Relaxed structures from a DFT study of an O dangling bond (backed by three Hf) near the interface of amorphous HfO2 on monolayer WS2

They can include metastable forms and reference structures, such as a clean host or a free molecule. Learned potentials proposed many of the starting structures, and made any amorphous part.

A periodic cell (H7Hf46O96S32W16, charge -1), relaxed in r2SCAN+rVV10:
197
Lattice="12.6808 0 0 0 10.9819 0 0 0 19.6542" pbc="T T T"
S 1.357 1.345 1.514
S 4.502 1.35 1.517
S 7.672 1.341 1.479
S 10.872 1.346 1.505
S 2.928 4.087 1.54
S 6.085 4.087 1.497
S 9.283 4.072 1.485
S 12.462 4.078 1.499
S 1.361 6.833 1.5
S 7.675 6.834 1.467
S 10.868 6.82 1.456
S 4.493 6.85 1.535
S 2.945 9.595 1.51
S 6.089 9.588 1.516
S 9.273 9.591 1.462
S 12.469 9.59 1.466
W 9.265 0.429 3.041
W 7.685 3.175 3.043
W 9.269 5.92 3.022
W 12.449 5.919 3.049
W 7.687 8.661 3.034
W 10.873 8.66 3.007
W 2.927 0.432 3.09
W 6.098 0.432 3.071
W 12.45 0.418 3.063
W 1.347 3.168 3.095
W 4.52 3.175 3.088
W 10.866 3.18 3.065
W 2.93 5.92 3.092
W 6.105 5.923 3.058
W 1.354 8.664 3.056
W 4.518 8.674 3.088
S 1.324 1.327 4.644
S 10.838 1.335 4.618
S 7.688 1.351 4.617
S 6.121 4.097 4.625
S 9.268 4.103 4.607
S 12.437 4.108 4.634
S 1.339 6.839 4.635
S 4.533 6.835 4.643
S 7.7 6.839 4.601
S 10.843 6.837 4.577
S 2.924 9.575 4.646
S 6.123 9.579 4.638
S 9.286 9.554 4.561
S 12.44 9.555 4.595
S 4.521 1.343 4.652
S 2.94 4.091 4.663
H 9.002 10.099 6.693
H 11.236 7.425 7.03
O 2.463 2.019 7.233
H 9.006 3.421 7.173
O 12.056 2.574 7.349
O 11.9 10.654 7.29
H 6.284 5.448 7.443
O 12.124 7.502 7.4
O 9.141 10.784 7.356
Hf 10.721 1.188 7.557
O 1.583 4.762 7.632
O 6.683 6.327 7.569
O 3.627 6.638 7.62
O 5.313 3.885 7.784
O 4.298 9.78 7.842
O 8.927 2.824 7.936
O 1.901 9.76 7.994
Hf 3.083 0.506 8.335
O 5.148 1.095 8.27
Hf 3.588 4.75 8.278
Hf 1.04 2.85 8.362
O 11.011 4.976 8.38
Hf 12.648 9.278 8.445
O 7.544 8.982 8.492
Hf 0.097 5.816 8.602
Hf 6.57 2.6 8.674
Hf 3.261 8.203 8.688
Hf 5.961 10.213 8.875
O 1.297 7.5 9.096
O 7.48 0.691 9.25
O 1.035 1.113 9.324
Hf 7.177 7.05 9.293
O 9.096 6.439 9.442
O 10.685 8.857 9.426
Hf 9.077 10.067 9.423
O 10.455 0.726 9.451
O 2.985 3.21 9.579
O 7.439 4.432 9.571
Hf 9.578 4.407 9.642
O 5.277 8.085 9.619
O 0.626 4.259 9.964
O 3.663 5.598 10.147
O 3.162 0.166 10.332
O 0.45 9.691 10.389
O 5.919 2.558 10.533
O 12.159 6.543 10.459
O 11.112 3.208 10.595
O 3.054 8.274 10.832
O 5.788 10.586 10.807
O 8.42 8.555 10.866
O 8.543 2.679 10.999
Hf 10.192 7.365 10.968
O 6.496 6.251 11.13
Hf 1.156 0.521 11.225
Hf 0.869 7.91 11.221
Hf 10.296 1.583 11.332
O 8.851 10.952 11.32
Hf 2.865 4.03 11.431
O 10.229 5.346 11.412
Hf 4.597 6.931 11.395
Hf 7.085 1.094 11.452
Hf 6.808 4.186 11.57
Hf 12.17 4.686 11.677
Hf 4.03 10.17 11.872
O 1.491 5.513 11.983
O 1.783 2.317 12.103
O 11.631 8.268 12.133
O 12.029 0.782 12.206
O 4.832 4.371 12.252
O 5.259 8.61 12.507
O 2.077 10.262 12.526
Hf 8.242 9.318 12.79
O 6.827 2.482 13.031
O 8.164 4.713 13.041
O 9.274 7.416 12.998
O 4.536 0.617 13.068
O 1.491 7.911 13.082
O 7.14 10.92 13.217
O 9.79 1.737 13.3
O 3.757 6.605 13.256
O 12.305 3.591 13.382
O 9.948 9.868 13.497
O 2.757 4.064 13.678
O 12.178 6.164 13.698
Hf 1.764 6.103 14.043
Hf 11.053 7.967 14.087
Hf 11.159 0.392 14.162
Hf 1.321 2.619 14.17
O 6.009 6.009 14.242
Hf 8.518 3.055 14.289
Hf 8.059 6.316 14.413
Hf 5.096 7.849 14.407
O 7.224 8.349 14.442
Hf 1.598 9.477 14.423
Hf 5.872 0.891 14.49
Hf 4.608 4.534 14.474
O 12.255 9.64 14.523
O 1.726 0.568 14.699
O 3.534 9.077 14.889
O 4.765 2.54 15.13
O 9.98 6.202 15.156
Hf 11.533 4.823 15.254
O 12.438 1.781 15.369
O 0.914 4.577 15.359
O 1.297 7.552 15.425
O 7.484 1.853 15.534
O 10.165 3.3 15.485
O 7.798 4.552 15.522
O 3.362 5.79 15.552
O 5.656 10.279 15.667
O 10.158 0.589 15.819
O 10.048 8.735 15.806
O 2.259 2.623 16.133
O 5.247 7.802 16.445
O 11.938 6.539 16.525
O 7.852 6.93 16.494
O 5.273 4.529 16.613
Hf 1.261 0.734 16.747
O 1.622 9.686 16.681
Hf 7.128 8.891 16.764
Hf 3.883 9.527 16.887
O 8.049 10.62 17.041
Hf 11.204 2.082 17.064
Hf 4.216 2.489 17.101
O 11.819 4.072 17.21
Hf 10.074 7.192 17.18
O 3.326 0.554 17.326
Hf 1.218 4.001 17.328
Hf 7.186 5.091 17.342
Hf 0.767 7.736 17.3
O 12.04 0.142 17.425
Hf 10.181 10.171 17.36
Hf 7.731 1.605 17.499
Hf 3.787 6.016 17.493
O 5.783 1.57 17.916
O 1.609 5.938 17.909
O 3.053 7.933 17.855
O 11.569 8.499 17.997
O 0.56 2.22 18.053
O 3.247 4.011 18.092
O 8.886 8.614 18.111
O 9.703 1.31 18.217
O 7.776 3.466 18.192
O 9.159 5.637 18.234
O 5.631 9.545 18.191
H 5.785 10.461 18.481
H 9.545 4.841 18.614
O 5.672 6.083 18.557
H 5.854 6.854 19.107

A periodic cell (H7Hf46O96S32W16, net moment 1 μB), relaxed in r2SCAN+rVV10:
197
Lattice="12.6808 0 0 0 10.9819 0 0 0 19.6542" pbc="T T T"
S 7.69 1.348 1.481
S 1.374 1.352 1.519
S 4.518 1.356 1.523
S 10.891 1.353 1.51
S 2.946 4.093 1.545
S 6.102 4.095 1.501
S 9.302 4.08 1.491
S 12.48 4.085 1.504
S 1.379 6.839 1.504
S 7.69 6.843 1.476
S 10.887 6.827 1.464
S 4.511 6.857 1.54
S 2.963 9.601 1.514
S 6.108 9.595 1.523
S 9.293 9.597 1.472
S 12.487 9.596 1.473
W 9.283 0.436 3.044
W 7.702 3.182 3.045
W 9.285 5.928 3.03
W 7.705 8.668 3.041
W 10.892 8.666 3.015
W 2.945 0.438 3.095
W 6.114 0.441 3.075
W 12.468 0.424 3.068
W 1.364 3.174 3.1
W 4.537 3.181 3.092
W 10.885 3.187 3.07
W 2.948 5.927 3.096
W 6.122 5.93 3.064
W 12.468 5.924 3.055
W 1.373 8.669 3.06
W 4.535 8.68 3.092
S 1.342 1.333 4.648
S 10.854 1.342 4.622
S 7.706 1.359 4.619
S 6.139 4.103 4.629
S 9.284 4.109 4.612
S 12.455 4.113 4.639
S 1.358 6.846 4.64
S 4.55 6.842 4.648
S 7.717 6.846 4.608
S 10.861 6.842 4.583
S 6.14 9.587 4.642
S 9.304 9.562 4.568
S 12.461 9.562 4.6
S 4.538 1.35 4.657
S 2.958 4.097 4.668
S 2.942 9.581 4.651
H 8.987 10.1 6.695
H 11.239 7.439 6.991
O 2.466 2.045 7.242
H 8.98 3.413 7.17
O 12.031 2.577 7.348
O 11.874 10.659 7.281
H 6.269 5.435 7.433
O 12.115 7.516 7.39
O 9.119 10.782 7.363
Hf 10.695 1.193 7.553
O 1.569 4.767 7.628
O 6.681 6.308 7.564
O 3.617 6.628 7.641
O 5.305 3.881 7.799
O 4.286 9.797 7.84
O 8.908 2.821 7.939
O 1.885 9.781 7.987
Hf 3.076 0.528 8.34
O 5.144 1.099 8.283
Hf 3.572 4.734 8.281
Hf 1.014 2.858 8.353
O 10.994 4.985 8.366
Hf 12.631 9.291 8.431
O 7.537 8.972 8.497
Hf 0.084 5.825 8.587
Hf 6.564 2.597 8.678
Hf 3.234 8.222 8.657
Hf 5.954 10.21 8.87
O 1.278 7.513 9.086
O 7.472 0.681 9.266
O 1.018 1.119 9.315
Hf 7.176 7.035 9.279
O 9.091 6.437 9.437
O 10.679 8.851 9.429
Hf 9.069 10.059 9.422
O 10.438 0.725 9.453
O 2.963 3.203 9.595
O 7.441 4.421 9.581
Hf 9.577 4.405 9.627
O 5.273 8.084 9.598
O 0.583 4.26 9.933
O 3.673 5.567 10.167
O 3.147 0.191 10.345
O 0.428 9.704 10.384
O 5.923 2.547 10.546
O 12.161 6.546 10.463
O 11.095 3.197 10.594
O 3.038 8.299 10.794
O 5.769 10.573 10.808
O 8.415 8.542 10.871
O 8.528 2.663 11.026
Hf 10.188 7.359 10.958
O 6.48 6.231 11.126
Hf 1.145 0.531 11.211
Hf 0.859 7.931 11.205
Hf 10.28 1.575 11.334
Hf 4.595 6.969 11.325
O 8.845 10.935 11.33
Hf 2.9 4.012 11.449
O 10.226 5.343 11.402
Hf 7.077 1.073 11.454
Hf 6.819 4.169 11.579
Hf 12.168 4.677 11.655
Hf 4.013 10.187 11.88
O 1.482 5.465 11.986
O 1.765 2.318 12.111
O 11.62 8.27 12.139
O 12.02 0.78 12.216
O 4.85 4.268 12.293
O 5.22 8.603 12.515
O 2.055 10.258 12.519
Hf 8.237 9.301 12.786
O 9.263 7.402 13.01
O 4.523 0.618 13.093
O 6.837 2.443 13.076
O 8.182 4.68 13.057
O 1.495 7.903 13.069
O 3.738 6.562 13.167
O 7.122 10.887 13.217
O 9.786 1.718 13.317
O 12.287 3.601 13.395
O 9.94 9.857 13.513
O 2.757 4.049 13.699
O 12.176 6.176 13.7
Hf 1.765 6.089 14.018
Hf 11.045 7.963 14.078
Hf 11.163 0.38 14.153
Hf 1.309 2.618 14.163
O 6.008 5.958 14.214
Hf 8.52 3.022 14.318
Hf 8.045 6.289 14.401
Hf 5.011 7.753 14.36
O 7.171 8.316 14.428
Hf 1.596 9.475 14.412
Hf 5.885 0.893 14.487
Hf 4.619 4.481 14.458
O 12.246 9.618 14.554
O 1.711 0.568 14.694
O 3.549 9.105 14.873
O 4.786 2.523 15.161
Hf 11.541 4.812 15.223
O 9.973 6.195 15.17
O 12.434 1.784 15.377
O 0.922 4.592 15.358
O 1.329 7.548 15.42
O 10.173 3.291 15.493
O 7.799 4.536 15.538
O 3.424 5.846 15.499
O 7.526 1.784 15.599
O 5.705 10.31 15.72
O 10.174 0.567 15.831
O 9.98 8.743 15.831
O 2.264 2.628 16.132
O 5.22 7.784 16.402
O 11.933 6.578 16.491
O 7.842 6.927 16.49
O 5.282 4.524 16.626
Hf 1.28 0.751 16.741
Hf 7.043 8.847 16.654
O 1.627 9.696 16.673
Hf 3.878 9.538 16.88
Hf 11.216 2.114 17.066
Hf 4.227 2.498 17.126
Hf 10.103 7.193 17.131
O 11.819 4.106 17.196
O 8.072 10.511 17.193
O 3.34 0.559 17.323
Hf 1.222 4.012 17.322
Hf 0.798 7.751 17.281
O 12.076 0.151 17.436
Hf 7.188 5.092 17.351
Hf 10.269 10.202 17.364
Hf 3.798 6.029 17.468
Hf 7.739 1.607 17.574
O 3.042 7.942 17.833
O 1.611 5.957 17.87
O 5.793 1.615 17.969
O 0.548 2.24 18.041
O 11.516 8.506 17.985
O 3.244 4.036 18.076
O 9.732 1.282 18.218
O 7.849 3.466 18.177
O 8.756 8.741 18.152
O 5.609 9.435 18.184
O 9.112 5.752 18.287
O 5.673 6.112 18.536
H 5.815 10.285 18.599
H 9.508 5.024 18.781
H 5.849 6.889 19.081

A periodic cell (H7Hf46O96S32W16, charge +1), relaxed in r2SCAN+rVV10:
197
Lattice="12.6808 0 0 0 10.9819 0 0 0 19.6542" pbc="T T T"
S 1.339 1.284 1.515
S 4.479 1.286 1.522
S 7.651 1.281 1.479
S 10.852 1.284 1.501
S 2.908 4.025 1.546
S 6.061 4.029 1.496
S 9.258 4.014 1.48
S 12.445 4.018 1.499
S 1.344 6.77 1.513
S 4.473 6.782 1.542
S 7.655 6.773 1.47
S 10.848 6.763 1.46
S 2.922 9.529 1.523
S 6.065 9.519 1.522
S 9.252 9.522 1.466
S 12.449 9.524 1.474
W 9.245 0.368 3.03
W 7.662 3.116 3.033
W 9.246 5.861 3.017
W 12.423 5.857 3.049
W 7.668 8.599 3.033
W 10.849 8.601 3.008
W 2.905 0.37 3.094
W 6.075 0.368 3.065
W 12.429 0.358 3.059
W 1.325 3.103 3.095
W 4.497 3.113 3.087
W 10.842 3.12 3.052
W 2.911 5.856 3.099
W 6.084 5.86 3.057
W 1.329 8.6 3.064
W 4.495 8.607 3.093
S 1.305 1.269 4.64
S 4.503 1.28 4.644
S 7.672 1.29 4.602
S 10.818 1.28 4.603
S 6.104 4.033 4.617
S 9.247 4.042 4.593
S 12.41 4.041 4.622
S 1.314 6.772 4.633
S 4.516 6.768 4.643
S 7.682 6.777 4.596
S 10.821 6.776 4.574
S 2.905 9.511 4.644
S 6.105 9.518 4.632
S 9.264 9.502 4.56
S 12.413 9.502 4.592
S 2.918 4.021 4.658
H 9.047 10.093 6.723
O 2.451 2.025 7.194
H 9.044 3.439 7.194
H 11.156 7.438 7.152
O 12.059 2.578 7.301
O 11.885 10.655 7.256
O 12.089 7.519 7.387
O 9.137 10.815 7.353
H 6.296 5.465 7.451
O 6.706 6.344 7.549
Hf 10.723 1.199 7.591
O 1.586 4.783 7.608
O 3.625 6.662 7.604
O 5.315 3.909 7.774
O 4.298 9.81 7.83
O 8.949 2.822 7.939
O 1.897 9.79 7.973
Hf 3.083 0.532 8.334
O 5.151 1.119 8.264
Hf 1.032 2.871 8.34
Hf 3.591 4.772 8.282
O 11.007 4.993 8.366
Hf 12.643 9.296 8.439
O 7.55 9.002 8.492
Hf 0.097 5.835 8.598
Hf 6.571 2.618 8.681
Hf 3.255 8.233 8.671
Hf 5.963 10.232 8.875
O 1.288 7.531 9.072
O 7.484 0.71 9.255
O 1.026 1.139 9.309
Hf 7.185 7.066 9.287
O 9.101 6.456 9.445
O 10.685 8.867 9.419
Hf 9.078 10.079 9.439
O 10.48 0.723 9.475
O 2.974 3.22 9.559
O 7.448 4.442 9.566
Hf 9.586 4.424 9.646
O 5.281 8.107 9.603
O 0.608 4.275 9.93
O 3.678 5.601 10.149
O 3.155 0.192 10.331
O 0.444 9.717 10.38
O 5.922 2.576 10.538
O 12.171 6.561 10.461
O 11.116 3.216 10.593
O 3.05 8.298 10.81
O 5.783 10.607 10.805
O 8.426 8.57 10.871
O 8.546 2.696 11.015
Hf 10.198 7.378 10.973
O 6.492 6.263 11.12
Hf 1.152 0.545 11.216
Hf 0.871 7.941 11.214
O 8.854 10.969 11.331
Hf 10.297 1.6 11.351
Hf 2.894 4.03 11.437
O 10.24 5.36 11.412
Hf 4.6 6.969 11.373
Hf 7.085 1.109 11.458
Hf 6.82 4.204 11.575
Hf 12.183 4.694 11.667
Hf 4.029 10.202 11.877
O 1.503 5.499 11.977
O 1.781 2.338 12.099
O 11.634 8.289 12.139
O 12.033 0.8 12.226
O 4.847 4.355 12.27
O 5.251 8.631 12.51
O 2.07 10.282 12.519
Hf 8.25 9.335 12.796
O 6.838 2.493 13.048
O 9.278 7.432 13.009
O 4.536 0.646 13.074
O 8.172 4.731 13.056
O 1.504 7.924 13.073
O 3.766 6.609 13.233
O 7.137 10.929 13.219
O 9.797 1.752 13.321
O 12.308 3.614 13.39
O 9.952 9.885 13.52
O 2.768 4.073 13.685
O 12.192 6.189 13.704
Hf 1.775 6.114 14.032
Hf 11.06 7.986 14.092
Hf 11.169 0.407 14.174
Hf 1.326 2.637 14.169
Hf 8.528 3.073 14.3
O 6.02 6.014 14.253
Hf 8.067 6.332 14.423
Hf 5.083 7.841 14.395
Hf 1.609 9.494 14.417
Hf 5.882 0.919 14.488
Hf 4.622 4.536 14.47
O 7.219 8.366 14.451
O 12.263 9.65 14.545
O 1.731 0.587 14.703
O 3.554 9.113 14.886
O 4.781 2.56 15.151
Hf 11.547 4.845 15.248
O 9.99 6.228 15.171
O 12.448 1.799 15.383
O 0.927 4.6 15.364
O 1.331 7.569 15.421
O 10.178 3.32 15.5
O 7.819 4.574 15.549
O 3.39 5.818 15.543
O 7.498 1.867 15.552
O 5.684 10.323 15.701
O 10.168 0.61 15.846
O 10.038 8.764 15.835
O 2.272 2.642 16.143
O 5.258 7.831 16.44
O 11.952 6.576 16.523
O 7.862 6.963 16.518
O 5.286 4.547 16.642
Hf 7.127 8.92 16.727
O 1.64 9.708 16.683
Hf 1.279 0.755 16.751
Hf 3.896 9.55 16.888
Hf 11.218 2.115 17.072
Hf 4.229 2.508 17.117
O 8.062 10.634 17.108
O 11.832 4.104 17.218
Hf 10.088 7.206 17.189
O 3.339 0.575 17.344
Hf 1.231 4.023 17.329
Hf 0.798 7.759 17.291
O 12.053 0.166 17.446
Hf 7.189 5.119 17.357
Hf 10.204 10.189 17.375
Hf 7.739 1.637 17.514
Hf 3.801 6.034 17.487
O 1.627 5.96 17.913
O 3.072 7.955 17.867
O 5.796 1.593 17.955
O 11.596 8.517 18.013
O 0.57 2.245 18.069
O 3.258 4.032 18.113
O 9.716 1.356 18.246
O 7.766 3.495 18.233
O 8.922 8.637 18.159
O 5.647 9.553 18.206
O 9.178 5.656 18.261
H 5.813 10.476 18.469
H 9.576 4.832 18.56
O 5.679 6.152 18.578
H 5.853 7.024 18.955

A periodic cell (H7Hf46O96S32W16, net moment 1 μB), relaxed in r2SCAN+rVV10:
197
Lattice="12.6808 0 0 0 10.9819 0 0 0 19.6542" pbc="T T T"
S 1.355 1.329 1.513
S 4.498 1.333 1.519
S 7.668 1.327 1.477
S 10.868 1.329 1.5
S 2.925 4.07 1.543
S 6.08 4.073 1.496
S 9.276 4.057 1.481
S 12.46 4.062 1.498
S 1.36 6.815 1.506
S 4.491 6.83 1.539
S 7.671 6.818 1.466
S 10.864 6.806 1.455
S 2.941 9.575 1.516
S 6.084 9.569 1.518
S 9.269 9.572 1.46
S 12.466 9.571 1.467
W 9.262 0.413 3.032
W 7.68 3.16 3.037
W 9.264 5.905 3.017
W 12.442 5.902 3.047
W 7.684 8.645 3.03
W 10.868 8.645 3.003
W 2.923 0.416 3.091
W 6.094 0.415 3.067
W 12.446 0.402 3.058
W 1.343 3.149 3.093
W 4.516 3.158 3.087
W 10.86 3.164 3.056
W 2.928 5.902 3.095
W 6.102 5.906 3.057
W 1.348 8.646 3.058
W 4.514 8.654 3.089
S 1.32 1.312 4.639
S 4.519 1.326 4.646
S 7.688 1.335 4.607
S 10.835 1.321 4.607
S 6.119 4.08 4.62
S 9.264 4.087 4.598
S 12.43 4.088 4.625
S 1.332 6.82 4.631
S 4.532 6.816 4.642
S 7.699 6.823 4.596
S 10.838 6.822 4.572
S 9.283 9.543 4.556
S 12.432 9.543 4.589
S 2.921 9.557 4.643
S 6.122 9.563 4.632
S 2.935 4.069 4.659
H 9.026 10.093 6.71
H 11.177 7.426 7.116
O 2.455 2.016 7.21
H 9.028 3.428 7.186
O 12.059 2.571 7.32
O 11.889 10.648 7.269
H 6.29 5.452 7.45
O 12.098 7.506 7.394
O 9.137 10.801 7.353
Hf 10.722 1.191 7.579
O 1.583 4.769 7.618
O 6.696 6.332 7.556
O 3.625 6.646 7.609
O 5.312 3.892 7.776
O 4.296 9.79 7.834
O 8.94 2.817 7.936
O 1.897 9.77 7.979
Hf 3.081 0.514 8.333
O 5.147 1.102 8.265
Hf 3.589 4.757 8.281
Hf 1.036 2.856 8.35
O 11.005 4.98 8.371
Hf 12.644 9.282 8.441
O 7.545 8.989 8.49
Hf 0.095 5.82 8.601
Hf 6.568 2.604 8.679
Hf 3.257 8.213 8.679
Hf 5.96 10.218 8.875
O 1.29 7.511 9.08
O 7.48 0.697 9.251
O 1.029 1.121 9.315
Hf 7.18 7.054 9.29
O 9.096 6.444 9.443
O 10.682 8.858 9.42
Hf 9.075 10.069 9.432
O 10.469 0.719 9.465
O 2.977 3.211 9.567
O 7.442 4.433 9.566
Hf 9.581 4.412 9.645
O 5.278 8.092 9.609
O 0.613 4.262 9.944
O 3.67 5.595 10.147
O 3.157 0.173 10.329
O 0.445 9.699 10.382
O 5.917 2.563 10.534
O 12.163 6.548 10.459
O 11.111 3.208 10.594
O 3.05 8.28 10.82
O 5.783 10.592 10.805
O 8.42 8.559 10.867
O 8.542 2.683 11.005
Hf 10.193 7.368 10.971
O 6.492 6.253 11.124
Hf 1.151 0.529 11.22
Hf 0.868 7.921 11.217
Hf 10.295 1.588 11.344
O 8.85 10.957 11.324
Hf 2.88 4.024 11.435
O 10.233 5.349 11.411
Hf 4.596 6.945 11.386
Hf 7.083 1.098 11.456
Hf 6.812 4.191 11.572
Hf 12.175 4.685 11.674
Hf 4.027 10.182 11.874
O 1.497 5.499 11.979
O 1.782 2.321 12.1
O 11.631 8.275 12.134
O 12.029 0.786 12.215
O 4.838 4.361 12.26
O 5.253 8.617 12.508
O 2.071 10.267 12.521
Hf 8.244 9.322 12.793
O 6.83 2.485 13.037
O 8.165 4.719 13.048
O 9.275 7.42 13.002
O 4.534 0.627 13.069
O 1.495 7.912 13.076
O 3.76 6.604 13.247
O 7.137 10.921 13.218
O 9.79 1.74 13.31
O 12.305 3.593 13.383
O 9.948 9.871 13.507
O 2.762 4.061 13.681
O 12.182 6.168 13.695
Hf 1.768 6.103 14.037
Hf 11.055 7.971 14.089
Hf 11.16 0.394 14.171
Hf 1.322 2.621 14.17
O 6.011 6.008 14.248
Hf 8.521 3.061 14.295
Hf 8.061 6.32 14.418
Hf 5.091 7.843 14.402
O 7.221 8.354 14.446
Hf 1.601 9.48 14.42
Hf 5.874 0.899 14.49
Hf 4.613 4.531 14.473
O 12.257 9.64 14.533
O 1.728 0.571 14.702
O 3.542 9.089 14.888
O 4.771 2.545 15.142
Hf 11.537 4.828 15.249
O 9.982 6.209 15.161
O 12.442 1.783 15.377
O 0.918 4.581 15.359
O 1.313 7.554 15.421
O 7.487 1.857 15.54
O 10.168 3.306 15.491
O 7.804 4.558 15.536
O 3.37 5.794 15.549
O 5.667 10.297 15.685
O 10.159 0.595 15.832
O 10.045 8.745 15.819
O 2.263 2.626 16.138
O 5.252 7.812 16.444
O 11.943 6.554 16.514
O 7.855 6.942 16.504
O 5.275 4.534 16.63
O 1.628 9.69 16.682
Hf 1.264 0.737 16.75
Hf 7.131 8.904 16.751
Hf 3.887 9.532 16.887
Hf 11.208 2.092 17.069
Hf 4.219 2.491 17.11
O 8.053 10.629 17.076
O 11.823 4.084 17.213
Hf 10.079 7.194 17.184
O 3.329 0.559 17.339
Hf 1.221 4.007 17.326
Hf 7.183 5.103 17.349
Hf 0.775 7.741 17.293
O 12.043 0.149 17.442
Hf 10.188 10.174 17.366
Hf 7.734 1.62 17.504
Hf 3.789 6.019 17.489
O 5.787 1.575 17.936
O 1.613 5.944 17.913
O 3.062 7.939 17.864
O 11.58 8.498 18.01
O 0.564 2.229 18.063
O 3.25 4.015 18.105
O 8.9 8.616 18.131
O 9.706 1.336 18.233
O 7.76 3.48 18.217
O 9.168 5.641 18.247
O 5.638 9.545 18.2
H 5.797 10.468 18.468
H 9.559 4.822 18.571
O 5.671 6.119 18.571
H 5.848 6.965 18.999

A periodic cell (H7Hf46O96S32W16, charge +1), relaxed in r2SCAN+rVV10:
197
Lattice="12.6808 0 0 0 10.9819 0 0 0 19.6542" pbc="T T T"
S 1.4 1.332 1.521
S 4.54 1.338 1.524
S 7.713 1.328 1.474
S 10.919 1.334 1.507
S 2.971 4.075 1.548
S 6.123 4.08 1.503
S 9.33 4.064 1.492
S 12.508 4.067 1.506
S 1.405 6.819 1.51
S 4.535 6.838 1.547
S 7.712 6.824 1.482
S 10.915 6.807 1.472
S 2.988 9.581 1.518
S 6.132 9.574 1.524
S 9.325 9.566 1.476
S 12.514 9.573 1.478
W 9.309 0.416 3.037
W 7.727 3.164 3.041
W 9.31 5.909 3.034
W 7.73 8.649 3.046
W 10.92 8.645 3.023
W 2.97 0.418 3.097
W 6.139 0.422 3.072
W 12.493 0.404 3.069
W 1.39 3.155 3.102
W 4.562 3.162 3.095
W 10.911 3.168 3.068
W 2.973 5.907 3.102
W 6.146 5.911 3.07
W 12.494 5.904 3.06
W 1.399 8.65 3.065
W 4.56 8.662 3.097
S 1.366 1.314 4.649
S 7.733 1.34 4.611
S 10.875 1.323 4.618
S 6.166 4.081 4.631
S 9.309 4.086 4.611
S 12.479 4.091 4.641
S 1.383 6.826 4.646
S 7.742 6.827 4.613
S 10.886 6.82 4.588
S 9.33 9.547 4.57
S 12.488 9.545 4.605
S 6.166 9.572 4.644
S 4.564 1.33 4.658
S 2.984 4.077 4.672
S 4.574 6.823 4.654
S 2.967 9.562 4.654
H 8.977 10.101 6.697
H 11.241 7.452 6.959
O 2.47 2.067 7.243
H 8.956 3.407 7.16
O 12.009 2.583 7.345
O 11.852 10.668 7.273
H 6.26 5.429 7.419
O 12.107 7.53 7.378
O 9.1 10.783 7.367
Hf 10.673 1.2 7.548
O 1.558 4.774 7.617
O 6.679 6.297 7.556
O 3.609 6.623 7.649
O 5.301 3.881 7.806
O 4.278 9.812 7.836
O 8.892 2.823 7.937
O 1.874 9.798 7.978
Hf 3.071 0.546 8.337
O 5.142 1.105 8.293
Hf 0.996 2.867 8.337
Hf 3.561 4.725 8.274
O 10.984 5.001 8.347
Hf 12.62 9.304 8.411
O 7.533 8.972 8.501
Hf 0.077 5.838 8.569
Hf 3.217 8.236 8.631
Hf 6.56 2.599 8.68
Hf 5.948 10.212 8.867
O 1.265 7.526 9.074
O 7.467 0.679 9.284
O 1.007 1.126 9.302
Hf 7.174 7.032 9.261
O 9.088 6.443 9.426
O 10.674 8.851 9.43
Hf 9.065 10.061 9.423
O 10.421 0.733 9.456
O 2.947 3.2 9.599
O 7.446 4.416 9.585
Hf 9.579 4.412 9.605
O 5.269 8.086 9.578
O 0.553 4.266 9.904
O 3.682 5.546 10.171
O 3.135 0.207 10.349
O 0.409 9.717 10.374
O 12.163 6.554 10.463
O 5.926 2.547 10.558
O 11.081 3.197 10.587
O 3.027 8.313 10.766
O 5.755 10.566 10.809
Hf 10.184 7.359 10.945
O 8.414 8.539 10.876
O 8.513 2.657 11.054
O 6.475 6.225 11.118
Hf 1.135 0.541 11.192
Hf 0.855 7.953 11.183
Hf 10.266 1.58 11.336
Hf 4.595 6.987 11.274
O 8.843 10.927 11.347
O 10.219 5.346 11.388
Hf 7.069 1.064 11.456
Hf 2.925 3.999 11.451
Hf 6.833 4.166 11.579
Hf 12.166 4.678 11.63
Hf 4 10.198 11.88
O 1.482 5.424 11.981
O 1.754 2.318 12.11
O 11.607 8.277 12.149
O 12.009 0.778 12.22
O 4.87 4.223 12.313
O 5.188 8.594 12.513
O 2.034 10.255 12.507
Hf 8.235 9.296 12.783
O 9.25 7.396 13.02
O 4.51 0.627 13.102
O 6.841 2.424 13.114
O 8.189 4.666 13.083
O 3.723 6.527 13.106
O 1.492 7.896 13.052
O 7.106 10.869 13.22
O 9.778 1.709 13.336
O 12.27 3.598 13.391
O 9.928 9.839 13.557
O 2.766 4.032 13.706
O 12.175 6.174 13.67
Hf 1.769 6.079 13.989
Hf 11.166 0.372 14.141
Hf 1.306 2.615 14.149
Hf 11.041 7.954 14.068
O 6.009 5.941 14.207
Hf 8.511 3.005 14.348
Hf 4.941 7.701 14.319
Hf 4.63 4.455 14.444
Hf 8.038 6.277 14.399
O 7.137 8.3 14.421
Hf 1.59 9.473 14.393
Hf 5.884 0.907 14.479
O 12.232 9.594 14.593
O 1.692 0.569 14.684
O 3.548 9.124 14.852
O 4.799 2.524 15.186
Hf 11.553 4.788 15.163
O 9.98 6.177 15.158
O 0.928 4.595 15.338
O 12.428 1.793 15.383
O 1.375 7.549 15.405
O 10.173 3.283 15.501
O 3.459 5.878 15.459
O 7.806 4.548 15.571
O 7.544 1.757 15.669
O 5.699 10.335 15.727
O 10.194 0.553 15.835
O 9.897 8.733 15.924
O 2.263 2.633 16.129
O 11.969 6.612 16.406
O 5.198 7.775 16.366
O 7.863 6.965 16.537
O 5.29 4.539 16.642
Hf 6.953 8.821 16.558
Hf 1.29 0.77 16.732
O 1.628 9.71 16.661
Hf 3.858 9.56 16.863
Hf 11.218 2.143 17.058
Hf 4.228 2.512 17.143
Hf 10.18 7.128 17.096
O 11.809 4.144 17.168
O 3.34 0.572 17.32
Hf 1.216 4.025 17.306
Hf 0.837 7.765 17.255
O 8.066 10.446 17.267
Hf 7.182 5.134 17.372
Hf 3.798 6.034 17.449
Hf 10.341 10.228 17.362
O 12.107 0.149 17.452
Hf 7.732 1.681 17.654
O 1.61 5.971 17.836
O 3.03 7.951 17.804
O 5.789 1.652 18.015
O 0.524 2.263 18.023
O 11.451 8.473 18.012
O 3.232 4.057 18.061
O 9.728 1.265 18.204
O 7.868 3.517 18.213
O 8.437 9.321 18.177
O 5.57 9.399 18.157
O 9.107 5.834 18.335
O 5.659 6.157 18.523
H 5.794 10.198 18.654
H 9.484 5.149 18.904
H 5.808 6.93 19.083
